Relaxed point defects in C3OF2 (P21/c)

Each is one defect in a periodic cell, named by the atoms that it adds and removes. Nearby atoms may have rearranged, and its site needn't be the most stable one. Unless it was free, the lattice is the bulk crystal's, which may come from another functional.

N in place of one F atom (C48F31NO16, charge +2), loosely relaxed in r2SCAN+rVV10:
96
Lattice="0 10.321 0 -3.8422 5.1605 -8.1026 -13.0792 0 0.1918" pbc="T T T"
C -5.008 6.019 -8.021
C -11.499 6.037 -7.924
F -5.931 6.943 -7.892
F -14.837 8.423 -7.87
C -15.67 9.452 -7.857
C -11.521 11.098 -7.823
F -12.452 6.911 -7.692
F -7.4 13.542 -7.724
F -12.539 11.914 -7.582
C -9.2 5.257 -7.402
C -9.118 10.522 -7.355
C -15.783 5.199 -7.257
C -3.759 6.22 -7.241
C -10.241 6.293 -7.228
C -10.266 11.415 -7.12
C -16.46 11.648 -7.125
C -15.534 10.51 -7.036
F -14.594 5.466 -6.769
F -8.103 5.456 -6.752
F -7.984 10.857 -6.762
O -3.601 7.191 -6.523
O -10.042 7.284 -6.536
O -10.162 12.416 -6.422
O -3.473 12.502 -6.448
F -14.598 10.615 -6.113
F -7.474 8.28 -5.673
O -5.307 9.94 -5.75
O -11.675 4.557 -5.575
O -5.422 4.617 -5.61
F -13.819 8.2 -5.484
O -11.738 9.939 -5.36
F -13.929 13.362 -5.391
F -7.533 13.277 -5.247
C -5.295 8.973 -5.001
C -6.424 8.027 -4.906
C -11.7 3.622 -4.779
C -5.308 3.69 -4.813
C -12.765 7.907 -4.743
C -11.66 8.887 -4.739
C -6.404 13.05 -4.596
C -12.88 13.075 -4.63
F -3.1 4.361 -4.261
F -3.111 9.527 -4.245
F -9.515 4.186 -4.06
C -6.385 6.958 -4.086
C -4.135 8.691 -4.132
C -4.076 3.489 -4.032
F -13.682 5.877 -4.041
F -7.398 6.107 -3.991
C -12.699 6.771 -4.034
F -9.479 9.432 -3.965
C -10.536 3.349 -3.915
C -10.472 8.554 -3.929
C -12.866 12.048 -3.764
C -6.257 12.001 -3.775
F -7.22 11.108 -3.579
F -13.904 11.239 -3.593
C -4.095 7.621 -3.319
C -3.953 2.471 -3.166
C -11.544 6.477 -3.176
C -5.211 6.661 -3.243
C -10.428 7.436 -3.183
C -10.522 2.312 -3.062
C -5.034 11.809 -2.98
C -11.68 11.726 -2.941
F -3.019 7.347 -2.595
F -2.85 2.276 -2.455
O -11.519 5.479 -2.459
O -5.155 5.653 -2.55
F -9.407 7.134 -2.397
F -9.471 2.039 -2.3
O -11.661 10.74 -2.212
O -4.932 10.861 -2.207
F -1.664 5.312 -1.943
O -7.019 8.155 -1.6
O -6.756 2.947 -1.423
F -2.493 9.86 -1.333
O -13.273 3.144 -1.22
F -8.912 4.571 -1.162
F -9.03 9.897 -1.176
C -0.713 5.426 -1.054
C -6.829 9.109 -0.868
C -6.646 3.966 -0.751
O -0.933 7.78 -0.811
C -12.99 4.18 -0.641
C -7.863 10.111 -0.615
C -1.384 10.053 -0.637
C -7.784 4.877 -0.543
C -0.46 8.967 -0.49
F -4.349 3.512 -0.357
C -0.361 6.58 -0.442
N -4.71 8.281 -0.347
F -11.246 8.346 -0.154
C -5.377 4.3 -0.075
C -5.528 9.274 -0.12
C -12.198 9.229 0.157

N in place of one F atom (C48F31NO16, charge -1, atomic moments summing to 0.7 μB), loosely relaxed in r2SCAN+rVV10:
96
Lattice="0 10.321 0 -3.8422 5.1605 -8.1026 -13.0792 0 0.1918" pbc="T T T"
C -4.865 6.018 -7.955
F -5.894 12.108 -8.038
F -5.868 6.882 -7.881
C -11.473 11.193 -7.913
F -14.658 13.785 -7.924
C -11.334 5.943 -7.764
F -12.482 12.053 -7.758
C -15.674 14.635 -7.808
C -9.059 4.996 -7.615
F -12.203 6.844 -7.317
C -9.142 10.55 -7.293
C -3.725 11.481 -7.317
C -15.717 10.489 -7.185
C -10.244 11.514 -7.174
F -7.808 5.102 -7.149
C -9.988 5.97 -7.133
C -3.705 6.309 -7.094
C -15.651 5.369 -6.981
F -8.011 10.865 -6.664
O -3.64 12.489 -6.628
F -14.639 10.756 -6.456
O -10.158 12.545 -6.507
O -3.667 7.317 -6.4
O -9.739 6.854 -6.299
F -14.598 5.656 -6.223
F -7.174 8.132 -5.875
O -5.196 9.952 -5.69
O -11.783 9.782 -5.478
O -11.998 4.703 -5.415
O -5.353 4.929 -5.399
F -14.053 13.255 -5.289
F -7.575 13.587 -5.296
F -14.053 8.337 -5.24
C -6.327 8.085 -4.855
C -5.307 3.844 -4.78
C -11.768 8.787 -4.76
C -5.325 9.118 -4.804
C -11.869 3.69 -4.737
C -6.429 13.252 -4.713
C -12.968 7.955 -4.578
C -12.933 13.006 -4.618
F -9.492 9.177 -4.19
C -4.106 3.437 -4.083
F -3.067 4.272 -4.113
F -9.696 4.36 -4.087
C -6.313 12.051 -4.077
C -10.646 3.441 -3.958
F -7.346 6.189 -3.999
C -10.564 8.409 -4.006
F -7.35 11.2 -4.009
C -6.4 7.11 -3.929
F -3.233 9.617 -3.904
C -12.953 6.884 -3.772
C -12.792 11.918 -3.847
F -13.75 11.007 -3.697
F -14.02 6.125 -3.555
C -4.509 9.317 -3.516
C -5.099 11.653 -3.489
C -4.008 12.542 -3.464
C -10.503 2.361 -3.174
C -10.564 7.349 -3.188
C -11.568 11.677 -3.068
C -11.742 6.488 -3.041
O -5.053 10.454 -2.85
F -2.88 1.878 -2.832
C -5.444 6.967 -2.823
F -3.234 7.516 -2.672
F -9.396 2.141 -2.472
F -9.503 6.987 -2.48
C -4.485 8.13 -2.456
O -11.71 5.471 -2.355
O -11.456 10.669 -2.376
O -5.373 5.912 -2.216
O -7.23 8.362 -1.862
F -2.26 4.685 -1.518
F -2.042 9.894 -1.515
O -13.255 2.942 -1.339
O -6.735 2.935 -1.34
O -13.019 8.198 -1.287
F -8.874 4.611 -1.192
N -4.496 8.577 -1.135
C -6.877 9.248 -1.084
F -9.067 10.158 -1.124
C -1.175 4.957 -0.801
C -13.171 3.963 -0.667
C -6.64 3.962 -0.672
C -1.031 10.135 -0.694
C -7.748 4.921 -0.551
C -12.991 9.189 -0.566
C -5.451 9.295 -0.59
C -7.838 10.218 -0.606
F -4.392 3.444 -0.135
C -1.075 6.056 -0.041
F -10.999 3.335 0.051
C -5.408 4.28 0.062
C -11.975 4.236 0.151

N in place of one F atom (C48F31NO16, charge +1, atomic moments summing to 0.7 μB), loosely relaxed in r2SCAN+rVV10:
96
Lattice="0 10.321 0 -3.8422 5.1605 -8.1026 -13.0792 0 0.1918" pbc="T T T"
C -4.805 6.07 -7.963
C -9.195 9.224 -8.022
C -11.434 10.98 -7.967
F -5.819 6.916 -7.879
F -12.428 11.852 -7.856
F -6.015 12.106 -7.927
F -14.644 13.777 -7.89
C -11.464 6.007 -7.779
C -15.635 14.655 -7.805
C -9.152 5.123 -7.518
F -12.356 6.91 -7.422
C -3.809 11.53 -7.292
C -9.119 10.309 -7.238
C -15.766 10.587 -7.206
C -10.216 11.297 -7.193
C -10.152 6.116 -7.116
C -3.646 6.351 -7.096
F -7.959 5.27 -6.986
C -15.59 5.413 -7.003
F -8.02 10.615 -6.555
O -10.104 12.363 -6.599
O -3.748 12.519 -6.562
F -14.688 10.871 -6.486
O -9.905 7.029 -6.335
O -3.634 7.32 -6.347
F -14.538 5.687 -6.244
F -7.005 8.006 -5.808
O -5.498 4.796 -5.586
O -11.958 4.686 -5.486
O -11.82 9.84 -5.455
O -5.2 10.023 -5.533
F -7.594 13.355 -5.54
F -14.098 8.413 -5.177
F -14.087 13.341 -5.238
C -5.389 3.75 -4.966
C -6.496 13.09 -4.878
C -11.847 3.693 -4.777
C -6.184 8.029 -4.775
C -11.801 8.844 -4.74
C -5.271 9.135 -4.699
C -12.954 13.06 -4.604
C -13.004 8.012 -4.544
F -3.195 4.328 -4.257
C -4.151 3.435 -4.204
F -9.619 4.306 -4.229
F -9.509 9.198 -4.215
C -6.368 11.987 -4.105
C -10.597 3.423 -4.042
C -10.587 8.443 -4.008
F -7.138 6.119 -3.88
F -7.338 11.098 -3.939
C -12.984 6.927 -3.755
C -6.238 7.081 -3.815
F -3.183 9.657 -3.806
C -12.815 11.98 -3.824
F -13.792 11.101 -3.638
C -4.022 2.273 -3.511
F -14.052 6.17 -3.532
C -5.111 11.68 -3.501
C -4.435 9.354 -3.409
C -10.469 2.351 -3.249
C -10.563 7.363 -3.215
C -11.753 6.511 -3.062
C -11.574 11.71 -3.076
F -2.93 1.973 -2.828
O -5.023 10.542 -2.816
C -5.339 7.02 -2.653
F -9.346 2.085 -2.592
F -9.476 6.964 -2.57
F -3.144 7.635 -2.452
O -11.71 5.478 -2.403
O -11.472 10.722 -2.359
C -4.403 8.213 -2.312
O -5.243 5.991 -2.015
O -7.19 8.37 -1.819
O -6.593 2.788 -1.46
F -2.344 4.725 -1.488
F -2.013 9.951 -1.495
F -8.743 4.447 -1.37
O -13.303 3.02 -1.346
O -13.027 8.198 -1.241
F -9.102 10.114 -1.143
N -4.472 8.764 -1.008
C -6.904 9.264 -1.027
C -1.255 5.008 -0.783
C -6.546 3.781 -0.733
C -13.219 4.043 -0.68
C -0.987 10.178 -0.694
C -7.67 4.728 -0.641
C -12.961 9.21 -0.556
C -7.906 10.215 -0.588
C -5.495 9.379 -0.496
F -4.337 3.219 -0.087
F -11.014 3.468 -0.009
C -1.171 6.085 0.013
C -12.008 4.339 0.114

Cr in place of one C atom (C47CrF32O16, charge +2), loosely relaxed in r2SCAN+rVV10:
96
Lattice="0 10.321 0 -3.8422 5.1605 -8.1026 -13.0792 0 0.1918" pbc="T T T"
C -4.651 11.588 -7.976
F -6.124 7.028 -7.946
C -11.566 5.888 -7.823
C -15.78 9.52 -7.842
C -11.46 11.234 -7.809
F -5.533 12.582 -7.831
F -12.588 6.7 -7.589
F -12.445 12.092 -7.575
C -4.138 5.879 -7.422
C -9.066 10.603 -7.363
C -9.179 5.313 -7.284
C -10.31 6.247 -7.135
C -15.542 10.607 -7.074
C -10.2 11.505 -7.092
C -16.472 11.717 -7.075
F -7.918 10.895 -6.764
Cr -16.221 4.374 -6.561
F -8.054 5.635 -6.649
O -3.603 6.466 -6.501
O -10.199 7.292 -6.506
O -16.137 12.786 -6.466
F -14.583 4.867 -6.445
F -14.44 10.753 -6.367
O -10.094 12.454 -6.326
O -4.998 4.236 -5.988
F -7.548 8.409 -5.568
O -5.411 10.098 -5.607
F -7.399 13.381 -5.608
F -14.01 7.981 -5.474
O -11.981 9.81 -5.452
O -11.646 4.555 -5.322
F -13.727 13.127 -5.159
C -5.175 3.506 -4.965
C -5.344 9.059 -4.952
C -6.466 8.103 -4.87
C -12.904 7.736 -4.782
C -11.843 8.765 -4.831
C -6.416 13.136 -4.763
C -11.553 3.6 -4.565
F -2.984 4.073 -4.364
F -3.112 9.576 -4.352
C -12.67 12.969 -4.382
C -4.124 8.721 -4.199
C -4.069 3.323 -4.066
C -6.388 6.988 -4.121
F -9.678 9.435 -4.114
F -9.337 4.185 -3.952
F -7.375 6.111 -4.018
C -12.8 6.676 -3.969
C -10.631 8.513 -4.024
F -13.802 5.817 -3.788
C -6.46 12.161 -3.827
C -10.357 3.367 -3.734
F -7.493 11.369 -3.683
C -5.161 6.659 -3.373
C -4.041 7.623 -3.431
C -12.643 12.021 -3.438
C -10.521 7.436 -3.233
F -13.68 11.2 -3.237
C -4.102 2.43 -3.072
C -11.632 6.479 -3.1
C -5.283 11.847 -2.968
C -10.324 2.403 -2.798
O -5.042 5.592 -2.783
F -2.956 7.289 -2.755
F -9.456 7.207 -2.477
C -11.492 11.865 -2.546
F -3.079 2.239 -2.277
O -11.596 5.569 -2.273
O -5.238 10.817 -2.322
O -13.708 8.473 -2.088
F -9.275 2.185 -2.024
F -2.707 10.127 -1.801
O -11.479 11.059 -1.615
O -6.738 3.134 -1.52
O -6.712 8.093 -1.452
F -2.22 5.177 -1.248
C -13.622 9.296 -1.198
F -8.921 9.653 -1.172
O -13.446 3.194 -1.136
F -8.899 4.753 -1.143
C -1.627 10.253 -1.085
C -6.632 4.102 -0.77
F -11.428 8.613 -0.75
C -6.66 9.074 -0.718
C -1.079 5.336 -0.619
C -13.191 4.214 -0.513
C -7.755 5.019 -0.524
C -7.809 9.975 -0.524
F -4.368 3.549 -0.34
C -12.454 9.296 -0.287
F -4.397 8.577 -0.186
C -1.441 0.894 -0.148
C -5.365 4.391 -0.079
C -5.427 9.395 0.028
F -11.075 3.374 0.142

Cr in place of one C atom (C47CrF32O16, atomic moments summing to 1.8 μB), relaxed in r2SCAN+rVV10:
96
Lattice="0 10.321 0 -3.8422 5.1605 -8.1026 -13.0792 0 0.1918" pbc="T T T"
C -4.988 6.012 -7.971
C -11.555 6.025 -7.937
C -11.508 11.184 -7.948
F -5.942 12.066 -7.908
F -12.548 6.892 -7.791
F -5.999 6.856 -7.805
F -12.508 12.048 -7.806
C -3.73 11.48 -7.293
C -9.236 5.334 -7.244
C -3.781 6.293 -7.16
C -15.692 10.529 -7.227
C -9.188 10.521 -7.239
C -15.737 5.35 -7.107
C -10.347 6.299 -7.137
C -10.305 11.473 -7.149
F -14.587 10.822 -6.557
O -3.662 12.464 -6.564
F -8.157 5.584 -6.52
F -8.114 10.811 -6.515
O -10.233 12.485 -6.462
F -14.655 5.611 -6.386
O -10.262 7.301 -6.44
O -3.717 7.28 -6.44
O -5.625 9.794 -5.865
F -13.869 8.16 -5.563
O -11.942 4.718 -5.475
O -5.458 4.799 -5.528
F -7.68 7.991 -5.456
O -11.823 9.917 -5.457
F -14.038 13.323 -5.272
F -7.538 13.361 -5.303
C -5.543 8.935 -4.997
C -11.832 3.737 -4.75
C -5.331 3.793 -4.818
C -6.532 7.903 -4.776
C -11.757 8.899 -4.777
C -12.862 7.926 -4.738
C -6.397 13.129 -4.667
F -2.632 9.554 -4.572
C -12.923 13.085 -4.591
F -9.628 4.387 -4.169
F -3.112 4.401 -4.236
C -4.1 3.53 -4.076
F -9.569 9.478 -4.064
C -10.596 3.494 -3.983
C -12.842 6.892 -3.884
C -6.368 6.897 -3.882
C -10.577 8.618 -3.94
C -6.226 12.017 -3.911
F -13.854 6.04 -3.753
F -7.192 11.104 -3.76
C -12.788 12.03 -3.776
F -7.358 6.029 -3.721
Cr -4.1 9.309 -3.709
F -13.754 11.141 -3.587
C -3.949 2.416 -3.314
C -10.458 2.431 -3.178
C -4.988 11.768 -3.244
C -11.662 6.609 -3.05
C -5.17 6.569 -3.071
C -10.535 7.555 -3.126
C -4.088 7.538 -3.026
C -11.551 11.781 -3.013
F -2.805 2.147 -2.681
O -4.783 10.628 -2.62
F -9.338 2.18 -2.509
O -5.129 5.493 -2.466
O -11.602 5.598 -2.359
F -2.984 7.08 -2.429
F -9.481 7.271 -2.372
O -11.443 10.797 -2.292
O -6.762 8.168 -1.465
O -6.703 2.96 -1.396
F -8.816 4.667 -1.363
F -2.307 4.665 -1.439
O -13.226 8.21 -1.383
F -8.869 9.858 -1.372
F -2.295 9.853 -1.427
O -13.284 2.965 -1.329
C -1.202 4.966 -0.769
C -6.685 9.163 -0.751
C -13.181 3.994 -0.67
C -6.624 3.985 -0.73
C -13.161 9.191 -0.651
C -1.205 10.127 -0.703
C -7.736 4.949 -0.644
C -7.793 10.121 -0.644
F -10.966 3.41 -0.066
F -4.415 3.426 -0.078
F -4.478 8.566 -0.104
C -1.099 6.049 0.014
F -10.949 8.62 -0.011
C -5.477 9.434 0.044
C -11.956 4.284 0.095
C -5.417 4.287 0.064
C -11.96 9.466 0.157

Cr in place of one C atom (C47CrF32O16, charge -1, atomic moments summing to 1.2 μB), loosely relaxed in r2SCAN+rVV10:
96
Lattice="0 10.321 0 -3.8422 5.1605 -8.1026 -13.0792 0 0.1918" pbc="T T T"
C -5.007 11.158 -8.081
C -11.501 6.108 -7.957
C -9.256 9.49 -8.021
C -11.499 11.229 -7.964
C -4.812 5.882 -7.947
F -6.049 11.969 -7.93
F -12.477 7.002 -7.824
F -12.504 12.089 -7.833
F -5.829 6.731 -7.732
C -15.583 5.257 -7.271
C -3.594 6.149 -7.251
C -3.812 11.515 -7.308
C -9.211 5.385 -7.226
C -15.748 10.602 -7.23
C -9.202 10.554 -7.208
C -10.305 6.363 -7.135
C -10.316 11.509 -7.136
F -14.431 5.53 -6.644
F -14.637 10.941 -6.579
O -3.764 12.53 -6.615
F -8.133 5.635 -6.49
O -3.481 7.125 -6.437
O -10.234 7.36 -6.425
F -8.152 10.822 -6.444
O -10.258 12.511 -6.432
O -5.644 9.851 -5.792
O -5.378 4.655 -5.479
O -11.869 4.82 -5.466
O -11.979 9.97 -5.47
F -14.091 8.248 -5.362
F -13.985 13.44 -5.365
F -7.508 13.318 -5.348
F -7.746 8.191 -5.231
C -5.437 8.806 -5.176
Cr -3.536 8.383 -5.046
C -5.286 3.646 -4.793
C -11.795 3.821 -4.759
C -6.514 7.923 -4.768
C -11.895 8.976 -4.752
C -6.403 13.016 -4.672
C -12.979 8.003 -4.636
C -12.901 13.187 -4.639
F -2.973 9.927 -4.353
F -3.064 4.209 -4.177
F -9.583 4.404 -4.145
F -9.711 9.602 -4.09
C -4.065 3.345 -4.025
C -10.581 3.543 -3.971
C -6.325 6.856 -3.963
C -10.692 8.716 -3.947
C -6.31 11.937 -3.886
C -12.881 6.928 -3.844
C -12.82 12.132 -3.817
F -13.852 6.031 -3.737
F -7.374 6.089 -3.66
F -7.32 11.087 -3.714
F -13.813 11.269 -3.661
C -3.893 7.243 -3.549
C -5.084 6.483 -3.253
C -3.977 2.268 -3.231
C -10.493 2.484 -3.156
C -10.588 7.648 -3.141
C -5.094 11.639 -3.105
C -11.668 6.658 -3.044
C -11.605 11.852 -3.03
F -2.905 6.998 -2.657
F -2.895 1.999 -2.513
F -9.398 2.212 -2.453
O -5.123 5.542 -2.44
O -11.557 5.629 -2.388
F -9.497 7.397 -2.429
O -5.034 10.655 -2.382
O -11.521 10.847 -2.337
O -6.666 3.028 -1.431
F -2.33 4.554 -1.405
F -8.771 4.743 -1.429
O -6.754 8.205 -1.432
F -8.838 9.946 -1.381
O -13.217 2.93 -1.307
O -13.227 7.971 -1.33
F -2.267 9.707 -1.265
C -6.594 4.047 -0.755
C -1.227 4.884 -0.732
C -7.707 5.009 -0.679
C -6.662 9.213 -0.744
C -7.755 10.199 -0.655
C -13.183 3.966 -0.639
C -13.114 9.005 -0.634
C -1.114 9.952 -0.641
F -10.869 8.457 -0.118
F -4.48 8.59 -0.055
F -10.928 3.517 -0.047
F -4.418 3.455 -0.025
C -11.975 4.33 0.117
C -11.884 9.308 0.065
C -5.459 9.477 0.072

Cr in place of one C atom (C47CrF32O16, charge +1, atomic moments summing to 1.1 μB), loosely relaxed in r2SCAN+rVV10:
96
Lattice="0 10.321 0 -3.8422 5.1605 -8.1026 -13.0792 0 0.1918" pbc="T T T"
F -6.1 7.183 -7.954
C -4.589 11.524 -7.965
F -14.804 8.516 -7.903
C -11.515 5.915 -7.809
C -15.685 9.493 -7.796
C -11.487 11.235 -7.807
F -5.511 12.481 -7.84
F -12.515 6.757 -7.586
F -12.469 12.099 -7.581
C -4.148 5.96 -7.381
C -9.13 5.312 -7.291
C -9.094 10.603 -7.349
C -10.249 6.257 -7.13
C -10.224 11.512 -7.096
C -15.482 10.581 -7.022
C -16.421 11.696 -7.038
F -7.942 10.896 -6.757
F -14.543 4.849 -6.705
F -7.99 5.631 -6.679
Cr -16.244 4.429 -6.558
O -10.125 7.298 -6.497
O -3.625 6.515 -6.42
O -16.115 12.758 -6.432
F -14.392 10.737 -6.292
O -10.117 12.476 -6.349
O -5.094 4.156 -6.079
F -7.532 8.431 -5.55
O -5.363 10.066 -5.563
F -7.494 13.318 -5.622
F -14 8.006 -5.426
O -11.951 9.811 -5.433
O -11.572 4.65 -5.302
F -13.723 13.309 -5.178
C -5.249 3.458 -5.048
C -5.319 9.028 -4.906
C -6.462 8.097 -4.845
C -11.83 8.775 -4.792
C -6.486 13.082 -4.801
C -12.895 7.755 -4.733
C -11.522 3.675 -4.564
F -3.069 4.102 -4.421
C -12.663 13.073 -4.423
F -3.09 9.513 -4.277
C -4.135 3.313 -4.142
C -6.412 6.982 -4.098
C -4.113 8.673 -4.138
F -9.663 9.439 -4.081
F -7.421 6.127 -4.004
C -10.622 8.521 -3.984
F -9.313 4.222 -3.894
C -12.796 6.689 -3.93
C -6.496 12.115 -3.862
F -13.791 5.816 -3.77
C -10.342 3.396 -3.729
F -7.514 11.295 -3.706
C -12.649 12.067 -3.541
C -4.064 7.567 -3.379
F -13.704 11.267 -3.37
C -5.2 6.626 -3.34
C -10.516 7.448 -3.188
C -4.158 2.449 -3.127
C -11.621 6.483 -3.073
C -5.313 11.838 -3.009
C -10.325 2.379 -2.854
O -5.114 5.556 -2.749
F -3.001 7.201 -2.686
C -11.474 11.791 -2.708
F -9.453 7.217 -2.428
F -3.142 2.328 -2.304
O -11.571 5.551 -2.273
O -5.26 10.828 -2.332
O -13.884 8.624 -2.174
F -9.284 2.119 -2.078
O -11.438 10.842 -1.935
F -2.746 10.28 -1.723
O -6.772 3.102 -1.469
O -6.717 8.096 -1.421
F -2.122 5.08 -1.243
C -13.702 9.332 -1.188
O -13.285 3.157 -1.14
F -8.929 4.731 -1.118
F -8.908 9.669 -1.121
C -1.642 10.356 -1.025
F -11.652 8.344 -0.776
C -6.666 4.082 -0.739
C -6.648 9.08 -0.691
C -0.985 5.263 -0.602
C -13.072 4.171 -0.49
C -7.784 5.007 -0.505
C -7.788 9.991 -0.491
F -4.401 3.543 -0.308
C -12.576 9.187 -0.296
F -4.382 8.559 -0.198
C -1.423 1.012 -0.112
C -5.397 4.384 -0.053
C -5.399 9.39 0.032

Cr in place of one C atom (C47CrF32O16, charge -2, atomic moments summing to 3.2 μB), relaxed in r2SCAN+rVV10:
96
Lattice="0 10.321 0 -3.8422 5.1605 -8.1026 -13.0792 0 0.1918" pbc="T T T"
C -11.503 6.005 -7.975
C -9.245 9.437 -7.996
C -11.525 11.107 -7.969
F -6.071 12 -7.983
C -9.303 14.555 -8.001
C -4.85 5.984 -7.938
F -12.49 6.895 -7.892
F -12.556 11.946 -7.888
F -5.867 6.837 -7.741
C -3.626 6.266 -7.255
C -3.836 11.596 -7.32
C -9.222 5.329 -7.228
C -15.623 5.355 -7.232
C -10.319 6.298 -7.156
C -9.226 10.517 -7.201
C -15.752 10.712 -7.206
C -10.363 11.434 -7.136
F -14.476 5.631 -6.597
O -3.83 12.617 -6.628
F -8.134 5.602 -6.506
O -10.255 7.319 -6.475
O -3.49 7.315 -6.528
F -8.173 10.83 -6.452
F -14.676 11.076 -6.515
O -10.336 12.449 -6.44
O -5.728 9.72 -5.876
O -5.366 4.673 -5.431
O -11.795 4.935 -5.383
O -12.037 10.053 -5.416
F -7.471 13.3 -5.39
F -13.974 13.606 -5.305
F -14.175 8.337 -5.246
C -5.495 8.744 -5.16
F -7.795 8.051 -5.145
Cr -3.558 8.416 -4.984
C -5.274 3.647 -4.768
C -11.754 3.9 -4.703
C -6.541 7.857 -4.7
C -11.947 9.032 -4.719
C -6.38 13.001 -4.69
C -13.021 8.063 -4.586
C -12.878 13.303 -4.602
F -3.116 10.058 -4.427
F -3.064 4.208 -4.115
F -9.513 4.356 -4.093
F -9.731 9.597 -4.122
C -4.065 3.341 -3.987
C -10.728 8.721 -3.977
C -10.557 3.536 -3.948
C -6.281 6.823 -3.874
C -12.891 6.933 -3.87
C -6.292 11.908 -3.922
F -13.881 6.048 -3.759
F -7.293 11.044 -3.789
C -12.823 12.198 -3.836
F -13.868 11.386 -3.701
F -7.276 5.998 -3.545
C -3.849 7.32 -3.49
C -3.988 2.26 -3.198
C -10.487 2.416 -3.207
C -5.005 6.514 -3.188
C -10.592 7.601 -3.239
C -11.67 6.63 -3.119
C -5.095 11.615 -3.111
C -11.623 11.829 -3.083
F -2.831 7.107 -2.617
F -9.467 7.329 -2.576
F -2.922 2 -2.454
F -9.375 2.077 -2.547
O -11.576 5.607 -2.431
O -4.987 5.562 -2.389
O -5.044 10.621 -2.402
O -11.586 10.804 -2.396
O -6.58 2.93 -1.43
F -8.746 4.578 -1.431
F -2.269 4.566 -1.44
O -6.717 8.079 -1.393
F -8.817 9.813 -1.392
O -13.248 8.08 -1.317
F -2.293 9.795 -1.255
O -13.145 2.974 -1.245
C -1.187 4.935 -0.756
C -6.561 3.947 -0.732
C -7.693 4.869 -0.666
C -6.65 9.1 -0.711
C -7.741 10.074 -0.65
C -13.122 4.033 -0.617
C -13.142 9.104 -0.614
C -1.145 10.049 -0.625
F -10.905 8.55 -0.066
F -4.364 3.447 0.008
F -10.875 3.628 0.044
C -1.164 6.054 -0.011
F -4.46 8.523 -0.005
C -11.917 9.407 0.1
C -11.934 4.431 0.152

Al in place of one C atom (AlC47F32O16, charge -1), loosely relaxed in r2SCAN+rVV10:
96
Lattice="0 10.321 0 -3.8422 5.1605 -8.1026 -13.0792 0 0.1918" pbc="T T T"
C -11.561 6.061 -7.964
C -4.945 11.059 -8.004
C -4.957 5.989 -7.934
C -15.713 9.431 -7.917
F -5.986 11.869 -7.855
F -12.578 12.095 -7.93
F -12.562 6.918 -7.792
F -5.944 6.861 -7.762
C -9.236 5.389 -7.323
C -9.254 10.637 -7.272
C -10.347 6.342 -7.181
C -3.754 11.418 -7.218
C -10.381 11.569 -7.219
C -15.71 5.284 -7.131
C -3.733 6.241 -7.142
C -15.673 10.519 -7.133
F -8.147 5.619 -6.602
O -3.713 12.453 -6.555
O -10.274 7.329 -6.459
F -14.578 10.879 -6.477
F -8.219 10.936 -6.495
O -10.348 12.586 -6.527
F -14.6 5.524 -6.44
O -3.63 7.219 -6.412
O -5.813 9.799 -5.881
O -5.288 4.823 -5.491
F -13.938 8.181 -5.517
O -11.872 9.93 -5.512
O -11.935 4.78 -5.445
F -7.772 7.965 -5.367
F -13.997 13.337 -5.302
F -7.488 13.513 -5.19
C -5.591 8.912 -5.04
C -6.559 7.875 -4.774
C -11.8 8.929 -4.809
C -11.815 3.783 -4.742
C -5.234 3.834 -4.744
C -12.903 7.958 -4.725
C -12.889 13.113 -4.605
C -6.341 13.224 -4.576
F -2.669 9.682 -4.422
F -2.988 4.315 -4.156
F -9.624 4.453 -4.157
F -9.611 9.529 -4.131
C -10.576 3.545 -3.977
C -4.018 3.488 -4.013
C -10.607 8.662 -3.986
C -6.348 6.818 -3.939
C -12.857 6.927 -3.868
C -6.184 12.054 -3.909
F -7.372 5.967 -3.808
Al -4.073 9.111 -3.761
F -7.196 11.185 -3.78
C -12.745 12.052 -3.8
F -13.864 6.073 -3.715
F -13.689 11.141 -3.633
C -3.881 2.3 -3.353
C -4.932 11.676 -3.326
C -10.427 2.476 -3.182
C -5.158 6.383 -3.157
C -10.536 7.6 -3.172
C -11.66 6.654 -3.055
C -4.095 7.293 -2.982
C -11.509 11.813 -3.032
F -2.725 1.98 -2.756
O -4.784 10.484 -2.813
O -5.202 5.232 -2.613
F -9.307 2.228 -2.514
F -9.458 7.325 -2.451
O -11.587 5.655 -2.349
F -3.057 6.775 -2.303
O -11.394 10.817 -2.329
F -8.805 4.713 -1.475
O -6.788 8.226 -1.538
O -6.703 2.992 -1.383
F -2.225 4.434 -1.355
O -13.296 8.168 -1.381
F -8.907 9.895 -1.379
F -2.328 9.859 -1.362
O -13.101 2.878 -1.254
C -6.623 4.055 -0.777
C -6.7 9.218 -0.823
C -1.141 4.803 -0.678
C -7.741 5.013 -0.737
C -1.214 10.103 -0.664
C -7.812 10.162 -0.676
C -13.07 3.908 -0.581
C -13.199 9.147 -0.643
F -4.493 8.611 -0.174
F -10.981 8.54 -0.065
F -10.822 3.467 0.014
F -4.431 3.533 -0.039
C -5.439 4.394 0.034
C -5.485 9.491 -0.041
C -7.71 6.093 0.057
C -11.977 9.404 0.132
